Relaxed point defects in Mg (P63/mmc)

Each is one defect in a periodic cell, named by the atoms that it adds and removes. Nearby atoms may have rearranged, and its site needn't be the most stable one. Unless it was free, the lattice is the bulk crystal's, which may come from another functional.

As in place of one Mg atom (AsMg47), relaxed in r2SCAN:
48
Lattice="0 0 10.3106 9.5406 5.5082 0 -9.5406 5.5082 0" pbc="T T T"
As 0 1.836 1.289
Mg -3.152 1.865 1.289
Mg 3.152 1.865 1.289
Mg -4.798 4.606 1.289
Mg -1.601 4.552 1.289
Mg 1.601 4.552 1.289
Mg 4.798 4.606 1.289
Mg -3.18 7.344 1.289
Mg 0 7.312 1.289
Mg 3.18 7.344 1.289
Mg -1.551 10.108 1.289
Mg 1.551 10.108 1.289
Mg -1.571 0.929 3.834
Mg 1.571 0.929 3.834
Mg 0 3.65 3.834
Mg -3.213 3.691 3.867
Mg 3.213 3.691 3.867
Mg -4.786 6.438 3.857
Mg -1.592 6.407 3.857
Mg 1.592 6.407 3.857
Mg 4.786 6.438 3.857
Mg 0 9.143 3.867
Mg -3.163 9.188 3.857
Mg 3.163 9.188 3.857
Mg 0 1.836 6.444
Mg -4.786 4.599 6.444
Mg -1.591 4.592 6.444
Mg 1.591 4.592 6.444
Mg 4.786 4.599 6.444
Mg -6.358 7.344 6.444
Mg -3.18 7.344 6.444
Mg 0 7.326 6.444
Mg 3.18 7.344 6.444
Mg 6.358 7.344 6.444
Mg -1.591 10.096 6.444
Mg 1.591 10.096 6.444
Mg -3.213 3.691 9.021
Mg 3.213 3.691 9.021
Mg -4.786 6.438 9.031
Mg -1.592 6.407 9.031
Mg 1.592 6.407 9.031
Mg 4.786 6.438 9.031
Mg 0 9.143 9.021
Mg -3.163 9.188 9.031
Mg 3.163 9.188 9.031
Mg -1.571 0.929 9.054
Mg 1.571 0.929 9.054
Mg 0 3.65 9.054
